Relaxed point defects in Zn2TiO4 (P4322)

Each is one defect in a periodic cell, named by the atoms that it adds and removes. Nearby atoms may have rearranged, and its site needn't be the most stable one. Unless it was free, the lattice is the bulk crystal's, which may come from another functional.

Ti in place of one O atom (O63Ti17Zn32, charge +1, atomic moments summing to 0.8 μB), loosely relaxed in r2SCAN:
112
Lattice="6 6 -8.379 6 -6 -8.379 -6 6 -8.379" pbc="T T T"
Zn 4.498 7.485 -22.012
O 7.569 3.163 -21.097
O 4.438 3.12 -20.902
Zn 6.029 4.61 -20.925
O 4.409 5.851 -20.931
O 3.076 4.395 -18.967
O 5.868 1.601 -18.864
Ti 4.575 3.014 -18.904
O 5.866 4.427 -18.857
O 3.125 1.616 -18.764
Zn 4.561 6.002 -18.843
O 9.104 1.68 -18.731
O 3.104 7.595 -18.728
Zn 1.502 4.214 -17.546
O 4.409 2.94 -16.931
O 4.399 0.135 -16.777
O 1.487 0.207 -16.832
O 7.638 0.187 -16.782
O 10.539 0.372 -16.813
Ti 3.027 1.501 -16.814
Zn 6.008 1.461 -16.784
Ti 9.015 1.495 -16.765
Ti 0.141 1.758 -16.758
O 4.434 6.171 -16.763
Ti 2.99 7.42 -16.823
Zn 0.032 7.456 -16.778
O 1.6 6.154 -16.75
O 7.633 2.961 -16.639
O 1.615 8.947 -16.642
Zn 4.518 4.515 -15.734
O 2.92 1.674 -14.862
O 0.105 1.634 -14.767
O 8.927 1.64 -14.817
Ti 1.481 3.099 -14.794
O 2.917 7.638 -14.787
O 0.134 10.459 -14.791
Zn 7.502 0.047 -14.692
Zn 1.49 0.108 -14.656
O 6.164 1.618 -14.717
Ti 7.446 3.039 -14.694
O 6.178 4.45 -14.688
Zn 1.45 6.065 -14.667
O 0.102 7.701 -14.666
Ti 1.569 9.012 -14.657
O 2.892 -1.513 -14.561
O 0.154 4.513 -14.633
O 8.834 -1.534 -14.467
O 2.965 4.482 -14.535
Zn 4.498 1.577 -13.675
Zn -1.447 7.342 -13.474
O 7.559 -2.864 -12.676
O 1.646 3.132 -12.713
O 7.586 3.122 -12.705
Ti 3.011 -1.351 -12.577
Zn 5.982 -1.386 -12.56
O 1.571 -0.07 -12.609
O 4.402 -0.056 -12.578
O 7.559 -0.07 -12.57
Ti -2.975 4.5 -12.574
Zn 0.045 4.485 -12.572
Ti 2.966 4.6 -12.6
Zn 6.014 4.597 -12.593
O 1.621 5.917 -12.577
O 4.461 5.885 -12.583
O 4.39 -2.854 -12.474
Ti 8.908 -1.361 -12.465
O -1.53 5.77 -12.496
O -1.574 3.052 -12.434
O 4.483 3.136 -12.429
Zn 1.527 1.572 -11.537
Zn 7.512 1.567 -11.503
Zn 1.531 7.583 -11.524
O 3.077 -1.499 -10.617
O -2.814 4.401 -10.621
O 3.137 4.472 -10.617
Zn 4.511 6.154 -10.598
Ti 4.545 -2.863 -10.527
O 5.867 -1.519 -10.485
Zn 4.587 0.063 -10.469
O -0.104 1.566 -10.455
O 5.865 1.656 -10.457
Ti -1.354 2.991 -10.464
Ti 4.536 3.027 -10.535
O -0.068 4.386 -10.476
O 5.89 -4.293 -10.434
Zn -1.388 5.973 -10.447
O 3.096 1.681 -10.318
O 5.851 4.499 -10.309
Zn -4.297 4.5 -9.484
Zn 1.511 -1.463 -9.418
Zn 1.584 4.503 -9.411
O 4.482 -3.007 -8.533
O -1.568 2.914 -8.521
O 4.418 0.2 -8.389
Ti 2.995 1.467 -8.369
O 4.464 2.985 -8.441
O 1.621 0.187 -8.339
Zn 0.002 1.482 -8.348
Zn 5.472 4.74 -8.271
O 1.603 2.94 -8.21
Zn -1.515 4.494 -7.358
Zn 4.518 -1.439 -7.315
O 3.026 1.695 -6.387
Zn 4.406 3.437 -6.426
O 0.184 1.595 -6.262
Ti 1.383 3.072 -6.263
O 0.123 4.461 -6.272
Zn 1.505 0.039 -6.241
O 2.938 -1.55 -6.144
Zn -1.492 1.535 -5.242
O 1.625 -0.143 -4.16
Zn 1.53 1.54 -3.157

Ti in place of one O atom (O63Ti17Zn32, charge +3, atomic moments summing to 0.9 μB), loosely relaxed in r2SCAN:
112
Lattice="6 6 -8.379 6 -6 -8.379 -6 6 -8.379" pbc="T T T"
O 7.568 3.183 -21.112
O 4.427 3.121 -20.891
Zn 6.016 4.616 -20.931
O 4.406 5.862 -20.947
O 3.07 4.392 -18.964
O 5.862 1.606 -18.86
Ti 4.566 3.024 -18.912
O 5.86 4.422 -18.853
Zn 4.56 6.005 -18.856
O 3.108 1.615 -18.742
O 9.118 1.666 -18.744
O 3.111 7.596 -18.728
Zn 1.487 4.209 -17.552
O 1.484 0.225 -16.852
O 4.386 2.927 -16.921
O 4.402 0.13 -16.766
O 7.639 0.185 -16.792
O 10.547 0.366 -16.801
Ti 3.069 1.462 -16.815
Zn 6.013 1.477 -16.789
Ti 8.986 1.5 -16.774
Ti 0.064 1.694 -16.825
O 1.597 6.137 -16.751
O 4.427 6.166 -16.762
Zn 0.034 7.449 -16.778
Ti 2.988 7.403 -16.836
O 7.637 2.953 -16.65
O 1.61 8.947 -16.644
Zn 4.526 4.512 -15.74
O 2.895 1.665 -14.865
O 8.927 1.639 -14.83
O 0.137 1.717 -14.835
O 2.907 7.635 -14.797
O 0.131 10.461 -14.799
Zn 1.464 0.094 -14.686
Zn 7.492 0.053 -14.69
O 6.157 1.625 -14.723
Ti 7.446 3.038 -14.684
O 6.177 4.443 -14.688
O 0.182 4.471 -14.655
Zn 1.439 6.066 -14.675
O 0.104 7.699 -14.661
Ti 1.559 8.998 -14.667
O 2.886 -1.513 -14.554
Ti 1.532 3.112 -14.625
O 8.824 -1.528 -14.465
O 2.95 4.451 -14.542
Zn -1.497 1.5 -13.653
Zn 4.502 1.58 -13.674
Zn -1.454 7.352 -13.477
O 7.556 -2.857 -12.681
O 1.651 3.115 -12.698
O 7.594 3.119 -12.714
Zn 5.979 -1.382 -12.565
Ti 2.993 -1.324 -12.601
O 1.565 -0.062 -12.623
O 4.392 -0.054 -12.576
O 7.549 -0.067 -12.57
Ti -2.966 4.506 -12.58
Zn 0.045 4.503 -12.557
Zn 6.029 4.591 -12.59
Ti 3.002 4.659 -12.561
O 1.616 5.919 -12.588
O 4.46 5.902 -12.6
O 4.388 -2.841 -12.462
Ti 8.898 -1.348 -12.469
O -1.523 5.774 -12.506
O -1.554 3.059 -12.44
O 4.481 3.151 -12.431
Zn 1.535 1.549 -11.503
Zn 7.527 1.568 -11.508
Zn 1.524 7.599 -11.529
O 3.078 -1.508 -10.634
O -2.807 4.404 -10.627
O 3.132 4.478 -10.633
Zn 4.521 6.158 -10.597
Ti 4.523 -2.848 -10.533
O 5.859 -1.529 -10.475
Zn 4.595 0.06 -10.465
O -0.103 1.565 -10.454
O 5.872 1.662 -10.469
Ti -1.347 2.994 -10.466
Ti 4.545 3.003 -10.541
O -0.066 4.389 -10.47
Zn -1.382 5.981 -10.456
O 5.909 -4.293 -10.425
O 3.114 1.679 -10.315
O 5.838 4.505 -10.312
Zn -4.303 4.495 -9.502
Zn 1.508 -1.459 -9.421
Zn 1.582 4.492 -9.402
O 4.486 -3.023 -8.534
O -1.573 2.905 -8.527
O 4.46 2.969 -8.454
O 4.423 0.193 -8.391
Ti 2.993 1.455 -8.354
O 1.622 0.181 -8.34
Zn 0.002 1.477 -8.346
Zn 5.456 4.712 -8.286
O 1.607 2.931 -8.208
Zn -1.519 4.473 -7.358
Zn 4.517 -1.449 -7.319
O 3.026 1.699 -6.392
Zn 4.393 3.446 -6.434
O 0.184 1.596 -6.264
Ti 1.374 3.081 -6.264
O 0.116 4.465 -6.279
Zn 1.5 0.037 -6.24
O 2.938 -1.554 -6.147
Zn -1.492 1.568 -5.261
O 1.63 -0.148 -4.16
Zn 1.542 1.543 -3.178

Ti in place of one Zn atom (O64Ti17Zn31, charge +2), loosely relaxed in r2SCAN:
112
Lattice="6 6 -8.379 6 -6 -8.379 -6 6 -8.379" pbc="T T T"
Zn 4.47 7.516 -21.981
Zn 6.002 4.548 -20.943
O 4.42 5.851 -20.945
O 4.419 3.084 -20.801
O 3.091 4.395 -18.985
Ti 4.57 3.002 -18.887
O 5.863 1.58 -18.807
O 5.849 4.401 -18.834
Zn 4.534 5.998 -18.849
O 3.093 1.579 -18.708
O 9.138 1.559 -18.707
O 3.09 7.593 -18.711
Zn 1.513 4.496 -17.81
Zn 1.504 10.467 -17.83
O 4.355 2.902 -16.875
O 7.636 0.124 -16.775
O 1.463 0.205 -16.811
Zn 6.002 1.43 -16.76
Ti 3.063 1.466 -16.768
O 4.405 6.147 -16.756
Ti 2.996 7.436 -16.763
O 4.368 0.123 -16.741
O 10.535 0.199 -16.706
Ti 8.944 1.467 -16.747
O 1.474 2.843 -16.65
O 1.585 6.136 -16.744
O 7.646 2.901 -16.641
O 1.584 8.919 -16.619
Zn 4.494 4.502 -15.716
O 0.097 1.587 -14.783
O 2.863 1.559 -14.81
O 8.909 1.579 -14.808
O 2.899 7.598 -14.799
Zn 7.465 -0.006 -14.659
O 6.138 1.579 -14.711
O 0.147 4.404 -14.663
O 6.151 4.401 -14.682
Zn 1.455 6.013 -14.655
O 0.135 7.598 -14.66
Ti 1.423 8.986 -14.665
O 0.173 10.442 -14.655
Zn 1.491 -0.001 -14.636
Ti 1.468 3.049 -14.613
Ti 7.43 3.003 -14.63
O 2.919 -1.587 -14.513
O 8.916 -1.589 -14.522
O 2.899 4.371 -14.548
Zn 4.482 1.507 -13.625
Zn -1.527 7.518 -13.622
O 1.57 3.066 -12.716
O 7.582 3.085 -12.715
O 1.597 9.091 -12.695
Ti 2.983 -1.429 -12.592
Zn 6.011 -1.444 -12.58
Ti 8.99 -1.424 -12.57
O 4.412 -0.156 -12.559
O 7.593 -0.138 -12.564
Zn 5.999 4.549 -12.571
Ti -2.988 4.575 -12.567
Zn -0.009 4.556 -12.555
O 1.589 5.844 -12.578
O -1.592 5.862 -12.573
O 4.406 5.858 -12.593
O 1.594 -0.142 -12.544
Ti 3.017 4.571 -12.545
O 4.431 -2.935 -12.419
O -1.587 3.095 -12.437
O 4.404 3.09 -12.443
Zn 1.517 1.516 -11.488
Zn 7.528 1.518 -11.516
Zn 1.52 7.507 -11.513
O 3.102 -1.631 -10.59
O -2.916 4.412 -10.615
O 3.081 4.413 -10.625
Ti 4.534 -2.956 -10.521
O 5.852 -1.598 -10.474
Zn 4.548 0.011 -10.481
O -0.152 1.585 -10.472
O 5.866 1.599 -10.477
Ti -1.431 2.995 -10.471
Ti 4.578 2.986 -10.472
O -0.153 4.417 -10.468
O 5.828 4.442 -10.481
Zn -1.465 5.994 -10.478
Zn 4.51 5.999 -10.5
O 5.907 -4.414 -10.356
O 3.103 1.598 -10.337
Zn 1.506 -1.499 -9.421
Zn 1.51 4.45 -9.433
O 4.525 -3.153 -8.484
O -1.593 2.898 -8.518
O 4.416 2.917 -8.519
Ti 5.996 -4.53 -8.38
O 1.594 0.146 -8.382
O 4.415 0.137 -8.393
Zn 0 1.444 -8.379
Ti 3.003 1.435 -8.373
Zn 6.001 1.446 -8.378
O 1.593 2.898 -8.241
Zn 4.485 -1.503 -7.326
Zn -1.509 4.45 -7.325
Zn 4.497 4.464 -7.306
O 2.911 1.592 -6.425
Zn 1.467 -0.001 -6.288
O 0.152 1.585 -6.287
Ti 1.432 2.994 -6.288
O 0.154 4.416 -6.289
O 2.908 -1.605 -6.151
Zn -1.515 1.515 -5.269
O 1.589 3.095 -4.322
O 1.582 -0.15 -4.193
Zn 1.533 1.515 -3.157

Ti in place of one Zn atom (O64Ti17Zn31, atomic moments summing to 1.8 μB), loosely relaxed in r2SCAN:
112
Lattice="6 6 -8.379 6 -6 -8.379 -6 6 -8.379" pbc="T T T"
Zn 4.481 7.514 -21.974
Zn 6.008 4.527 -20.925
Ti 3.007 4.56 -20.949
O 4.424 5.849 -20.945
O 4.414 3.086 -20.808
O 3.092 4.409 -18.988
Ti 4.567 2.992 -18.851
O 5.86 1.582 -18.845
O 5.851 4.41 -18.839
Zn 4.533 5.998 -18.85
O 3.08 1.592 -18.724
O 9.135 1.565 -18.714
O 3.086 7.591 -18.715
Zn 1.511 4.516 -17.827
Zn 7.502 4.491 -17.789
Zn 1.5 10.455 -17.825
O 4.393 2.902 -16.89
O 1.496 0.139 -16.798
O 4.389 0.146 -16.759
O 7.613 0.144 -16.757
Zn 6 1.432 -16.759
Ti 0.005 1.505 -16.754
Ti 2.975 1.462 -16.775
O 4.412 6.151 -16.758
Ti 3.001 7.44 -16.759
O 10.503 0.144 -16.722
Ti 9.02 1.459 -16.741
O 1.52 2.903 -16.655
O 1.587 6.144 -16.746
O 7.611 2.903 -16.629
O 1.587 8.905 -16.618
Zn 4.502 4.49 -15.731
O 0.093 1.591 -14.767
O 2.864 1.561 -14.801
O 8.921 1.591 -14.792
O 2.906 7.589 -14.797
Zn 7.473 -0.004 -14.674
O 6.142 1.581 -14.673
Ti 7.432 2.992 -14.664
O 6.152 4.411 -14.678
Zn 1.457 6.01 -14.654
O 0.137 7.593 -14.663
Ti 1.432 8.992 -14.657
Zn 1.48 -0.005 -14.645
Ti 1.472 3.049 -14.633
O 0.143 4.421 -14.643
O 0.165 10.423 -14.642
O 2.918 -1.596 -14.526
O 2.926 4.386 -14.546
Zn 4.472 1.502 -13.632
Zn -1.52 7.511 -13.608
Zn 4.486 7.499 -13.63
O 1.578 3.069 -12.691
O 7.588 3.087 -12.709
O 1.604 9.077 -12.694
Ti 3.001 -1.446 -12.585
Zn 6.01 -1.446 -12.583
O 1.588 -0.153 -12.562
O 4.411 -0.153 -12.564
O 7.599 -0.145 -12.576
Zn 5.989 4.53 -12.591
Zn -0.007 4.553 -12.551
Ti 2.995 4.55 -12.558
O -1.597 5.855 -12.56
O 1.589 5.85 -12.574
O 4.414 5.85 -12.57
O 4.424 -2.93 -12.437
O -1.585 3.092 -12.432
O 4.4 3.075 -12.445
Zn 1.514 1.5 -11.504
Zn 7.52 1.512 -11.529
Zn 1.527 7.503 -11.506
O 3.084 -1.617 -10.594
O -2.918 4.403 -10.61
O 3.084 4.406 -10.607
Ti 4.531 -2.957 -10.501
O 5.855 -1.581 -10.493
Zn 4.543 0.012 -10.484
O -0.151 1.584 -10.469
O 5.862 1.592 -10.476
Ti -1.434 2.998 -10.471
Ti 4.564 2.996 -10.484
O -0.15 4.415 -10.464
O 5.838 4.421 -10.495
Zn -1.474 5.997 -10.461
Zn 4.521 5.994 -10.491
O 5.905 -4.406 -10.37
O 3.095 1.587 -10.339
Zn 1.513 4.488 -9.417
O 4.482 -3.101 -8.484
O -1.593 2.906 -8.511
O 4.416 2.905 -8.518
O 1.59 0.15 -8.38
O 4.413 0.142 -8.391
Ti 3.002 1.441 -8.378
Zn 0.001 1.454 -8.379
Zn 6 1.451 -8.382
O 1.593 2.906 -8.246
Zn 4.489 -1.486 -7.311
Zn -1.512 4.492 -7.343
Zn 4.502 4.458 -7.314
O 2.914 1.59 -6.421
Zn 1.468 -0.002 -6.287
O 0.151 1.585 -6.288
Ti 1.435 2.999 -6.287
O 0.15 4.414 -6.292
O 2.909 -1.592 -6.149
O 2.919 4.403 -6.148
O 1.586 3.092 -4.326
Ti 2.995 -1.438 -4.187
O 1.577 -0.151 -4.191
Zn 1.519 1.514 -3.161

Ti in place of one Zn atom (O64Ti17Zn31, charge +1, atomic moments summing to 0.9 μB), loosely relaxed in r2SCAN:
112
Lattice="6 6 -8.379 6 -6 -8.379 -6 6 -8.379" pbc="T T T"
Zn 4.47 7.508 -21.978
Zn 6.002 4.535 -20.933
O 4.419 5.845 -20.939
O 4.413 3.077 -20.805
O 3.087 4.394 -18.984
Ti 4.561 2.996 -18.878
O 5.861 1.575 -18.809
O 5.848 4.401 -18.834
Zn 4.532 5.994 -18.847
O 3.086 1.578 -18.713
O 9.133 1.556 -18.709
O 3.085 7.59 -18.713
Zn 1.506 4.502 -17.816
Zn 1.499 10.467 -17.829
O 4.356 2.903 -16.874
O 7.633 0.125 -16.772
O 1.469 0.19 -16.812
Zn 6.006 1.431 -16.763
Ti 0.002 1.479 -16.755
Ti 3.048 1.467 -16.765
O 4.404 6.147 -16.756
Ti 2.994 7.437 -16.763
O 4.371 0.127 -16.743
O 10.522 0.184 -16.706
Ti 8.963 1.464 -16.746
O 1.477 2.864 -16.666
O 1.581 6.14 -16.746
O 7.642 2.903 -16.64
O 1.583 8.916 -16.619
Zn 4.491 4.499 -15.716
O 0.087 1.583 -14.769
O 2.862 1.553 -14.805
O 8.911 1.577 -14.803
O 2.9 7.594 -14.799
Zn 7.464 -0.007 -14.66
O 6.136 1.575 -14.71
O 0.149 4.405 -14.656
O 6.147 4.402 -14.681
Zn 1.455 6.007 -14.657
O 0.134 7.592 -14.663
Ti 1.425 8.986 -14.661
Zn 1.484 -0.006 -14.639
Ti 1.463 3.033 -14.625
Ti 7.433 2.997 -14.642
O 0.168 10.432 -14.647
O 2.916 -1.592 -14.517
O 8.914 -1.593 -14.525
O 2.902 4.371 -14.548
Zn 4.48 1.501 -13.627
Zn -1.525 7.509 -13.619
Zn 4.484 7.505 -13.642
O 1.569 3.059 -12.709
O 7.582 3.078 -12.71
O 1.596 9.08 -12.692
Zn 6.005 -1.451 -12.579
Ti 2.989 -1.441 -12.584
Ti 8.993 -1.434 -12.569
O 4.409 -0.157 -12.56
O 7.59 -0.145 -12.568
Zn 5.992 4.536 -12.581
Zn -0.011 4.551 -12.557
Ti 3.006 4.557 -12.555
O 1.585 5.843 -12.577
O 4.405 5.85 -12.586
O -1.597 5.855 -12.57
O 1.589 -0.151 -12.549
O 4.425 -2.939 -12.425
O -1.591 3.089 -12.436
O 4.399 3.08 -12.445
Zn 1.509 1.504 -11.493
Zn 7.52 1.51 -11.519
Zn 1.517 7.501 -11.509
O 3.094 -1.628 -10.589
O -2.92 4.409 -10.612
O 3.08 4.41 -10.619
Ti 4.532 -2.967 -10.509
O 5.846 -1.594 -10.481
Zn 4.541 0.009 -10.48
O -0.156 1.583 -10.468
O 5.861 1.593 -10.474
Ti -1.438 2.995 -10.473
Ti 4.569 2.987 -10.476
O -0.155 4.414 -10.469
O 5.828 4.432 -10.489
Zn -1.47 5.994 -10.478
Zn 4.515 5.996 -10.498
O 5.907 -4.417 -10.366
O 3.094 1.593 -10.337
Zn 1.504 -1.502 -9.42
Zn 1.508 4.455 -9.433
O 4.516 -3.133 -8.474
O -1.597 2.9 -8.516
O 4.411 2.916 -8.518
O 1.59 0.147 -8.38
O 4.412 0.141 -8.39
Zn -0.004 1.448 -8.378
Ti 2.999 1.438 -8.375
Zn 5.996 1.45 -8.379
O 1.589 2.899 -8.242
Zn 4.49 -1.498 -7.321
Zn -1.513 4.456 -7.325
Zn 4.498 4.465 -7.306
O 2.909 1.589 -6.423
Zn 1.464 -0.005 -6.288
O 0.149 1.582 -6.289
Ti 1.433 2.994 -6.285
O 0.15 4.414 -6.288
O 2.909 -1.605 -6.154
O 1.586 3.089 -4.321
Ti 3 -1.437 -4.191
O 1.576 -0.155 -4.195
Zn 1.525 1.507 -3.157

O in place of one Zn atom (O65Ti16Zn31, charge +2), loosely relaxed in r2SCAN:
112
Lattice="6 6 -8.379 6 -6 -8.379 -6 6 -8.379" pbc="T T T"
Zn 4.449 7.523 -21.957
Zn 6.012 4.55 -20.914
O 4.411 5.848 -20.927
O 4.426 3.072 -20.816
O 3.102 4.4 -18.99
Ti 4.593 2.981 -18.934
O 5.847 4.409 -18.853
O 5.863 1.572 -18.808
Zn 4.526 6.004 -18.839
O 9.148 1.531 -18.699
O 3.075 1.605 -18.683
O 3.073 7.606 -18.702
Zn 1.442 10.298 -17.945
Zn 1.53 4.502 -17.796
O 4.433 2.941 -16.867
O 10.86 0.044 -16.815
O 7.712 0.152 -16.774
Zn 6.008 1.311 -16.765
Ti 8.925 1.703 -16.785
O 4.416 6.166 -16.752
Ti 2.999 7.446 -16.764
O 1.142 0.044 -16.698
O 4.298 0.153 -16.747
O 0 0.795 -16.75
Ti 3.083 1.696 -16.73
O 7.569 2.944 -16.654
O 1.589 6.153 -16.741
O 1.636 2.942 -16.593
O 1.574 8.914 -16.607
Zn 4.479 4.546 -15.674
O 2.861 1.533 -14.819
O 8.934 1.605 -14.835
O 2.922 7.617 -14.792
Zn 7.523 -0.017 -14.725
O 6.144 1.569 -14.716
Ti 1.326 2.995 -14.695
O 6.151 4.405 -14.664
Zn 1.46 5.999 -14.661
O 0.149 7.609 -14.662
Ti 7.408 2.981 -14.587
O 0.104 4.427 -14.649
Ti 1.489 8.972 -14.625
O 0.185 10.442 -14.584
O 2.883 -1.562 -14.511
O 8.941 -1.573 -14.533
Zn 1.484 0.037 -14.51
O 0.167 1.574 -14.455
O 2.887 4.396 -14.54
Zn 4.474 1.49 -13.637
Zn -1.503 7.493 -13.63
O 1.581 3.116 -12.692
O 7.576 3.072 -12.704
O 1.606 9.078 -12.678
Zn 5.998 -1.438 -12.598
Ti 8.977 -1.403 -12.551
O 4.419 -0.135 -12.561
O 7.591 -0.129 -12.595
Ti 2.959 4.533 -12.612
Zn 5.985 4.549 -12.601
Ti -2.975 4.594 -12.587
O 4.401 5.844 -12.634
O 1.58 5.862 -12.575
Ti 3.04 -1.467 -12.519
O 1.595 -0.155 -12.502
O 4.399 3.078 -12.46
Zn 0.002 4.55 -12.538
O -1.588 5.868 -12.544
O 4.419 -2.881 -12.445
O -1.614 3.11 -12.409
Zn 1.48 1.539 -11.524
Zn 7.504 1.494 -11.507
Zn 1.536 7.49 -11.502
O 3.109 -1.6 -10.599
O -2.941 4.428 -10.604
O 3.112 4.432 -10.629
O 5.81 4.446 -10.551
Zn 4.521 6.039 -10.624
O 5.894 -1.567 -10.49
Zn 4.537 -0.001 -10.472
O -0.168 1.597 -10.465
O 5.851 1.611 -10.475
Ti -1.432 3.013 -10.459
Ti 4.506 2.967 -10.512
O -0.154 4.428 -10.451
Ti 4.684 -3.011 -10.447
Zn -1.514 5.982 -10.42
O 3.077 1.617 -10.343
Zn 1.518 -1.449 -9.464
Zn 1.544 4.502 -9.436
O 4.371 -3.059 -8.546
O -1.603 2.923 -8.506
O 4.422 2.915 -8.53
O 1.582 0.167 -8.382
O 4.409 0.153 -8.394
Ti 2.998 1.448 -8.368
Zn 5.998 1.448 -8.377
Zn -0.001 1.494 -8.377
O 1.603 2.923 -8.248
Zn 4.468 -1.499 -7.344
Zn -1.544 4.504 -7.32
Zn 4.557 4.299 -7.194
O 2.926 1.605 -6.432
Zn 1.472 0.004 -6.296
O 0.165 1.597 -6.29
Ti 1.427 3.013 -6.292
O 0.155 4.431 -6.307
O 2.898 -1.601 -6.148
Zn -1.485 1.537 -5.232
O 1.614 3.111 -4.346
O 1.588 -0.155 -4.209
Zn 1.559 1.519 -3.18
O -0.156 1.578 -2.3

O in place of one Zn atom (O65Ti16Zn31), loosely relaxed in r2SCAN:
112
Lattice="6 6 -8.379 6 -6 -8.379 -6 6 -8.379" pbc="T T T"
Zn 4.452 7.516 -21.992
Zn 6.025 4.581 -20.961
O 4.412 5.851 -20.957
O 4.445 3.104 -20.852
Ti 4.633 3.005 -18.956
O 3.115 4.427 -19.004
O 5.881 1.595 -18.889
O 5.879 4.44 -18.874
Zn 4.54 6.003 -18.852
O 9.144 1.559 -18.707
O 3.169 1.678 -18.743
O 3.082 7.599 -18.714
Zn 1.487 10.394 -17.898
Zn 1.53 4.527 -17.825
Zn 7.49 4.478 -17.764
O 1.526 0.298 -17.167
O 4.484 2.949 -16.896
O 4.308 0.167 -16.778
Zn 5.979 1.449 -16.773
Ti 3.065 1.682 -16.756
O 1.588 6.174 -16.753
O 4.411 6.162 -16.756
Ti 3.011 7.458 -16.771
O 7.475 0.162 -16.738
Ti 9.039 1.364 -16.684
O 7.536 2.909 -16.593
O 1.75 3.044 -16.575
O 1.597 8.93 -16.621
Zn 4.477 4.53 -15.687
O 2.858 1.508 -14.835
O 8.864 1.575 -14.76
O 2.914 7.617 -14.797
Zn 7.403 -0.006 -14.666
Ti 1.321 2.971 -14.696
Ti 7.381 2.991 -14.683
O 0.126 4.437 -14.66
Zn 1.478 5.994 -14.673
O 0.144 7.609 -14.671
Ti 1.442 8.986 -14.666
O 0.191 10.461 -14.692
Zn 1.413 0.063 -14.608
O 0.14 1.595 -14.557
O 6.096 1.593 -14.63
O 6.127 4.428 -14.634
O 2.914 -1.565 -14.527
O 8.883 -1.614 -14.502
O 2.922 4.419 -14.507
Zn 4.43 1.487 -13.604
Zn -1.516 7.489 -13.621
Zn 4.479 7.501 -13.576
O 1.584 3.105 -12.713
O 7.574 3.104 -12.69
O 1.607 9.085 -12.712
Ti 3.032 -1.472 -12.609
Ti 8.981 -1.404 -12.568
O 7.563 -0.154 -12.56
Ti 2.989 4.545 -12.594
Zn 0.007 4.563 -12.551
O -1.594 5.851 -12.558
O 1.589 5.861 -12.579
Zn 5.997 -1.53 -12.525
O 1.629 -0.163 -12.531
O 4.425 -0.174 -12.543
Zn 5.986 4.549 -12.546
O 4.408 5.847 -12.519
O 4.42 -2.943 -12.364
O -1.592 3.093 -12.429
O 4.384 3.062 -12.429
Zn 1.513 1.528 -11.533
Zn 7.502 1.524 -11.531
Zn 1.568 7.501 -11.517
O 3.091 -1.615 -10.567
O -2.905 4.402 -10.613
O 3.056 4.359 -10.609
Zn 4.56 0 -10.475
O -0.148 1.587 -10.474
O 5.848 1.579 -10.475
Ti -1.416 3.01 -10.482
Ti 4.511 2.975 -10.48
O -0.15 4.421 -10.462
O 5.806 4.389 -10.468
Zn -1.489 6.002 -10.454
O 6.016 -4.564 -10.37
O 5.855 -1.636 -10.434
Zn 4.468 5.94 -10.391
Ti 4.451 -2.939 -10.321
O 3.079 1.563 -10.326
Zn 1.514 4.504 -9.391
O 6.289 -4.998 -8.935
O 4.319 -3.096 -8.484
O -1.589 2.919 -8.517
O 4.407 2.859 -8.502
O 1.571 0.143 -8.362
O 4.404 0.117 -8.377
Ti 3.001 1.411 -8.363
Zn 5.992 1.447 -8.391
Zn 0 1.467 -8.369
O 4.12 5.947 -8.35
O 1.585 2.901 -8.226
Zn -1.519 4.523 -7.361
Zn 4.465 -1.529 -7.31
Zn 4.485 4.4 -7.278
O 2.901 1.576 -6.411
Zn 1.45 -0.003 -6.268
O 0.134 1.582 -6.263
Ti 1.415 2.997 -6.282
O 0.119 4.395 -6.267
O 2.891 -1.599 -6.142
O 1.589 3.082 -4.305
Ti 2.994 -1.462 -4.204
O 1.594 -0.154 -4.178
Zn 1.641 1.503 -3.171
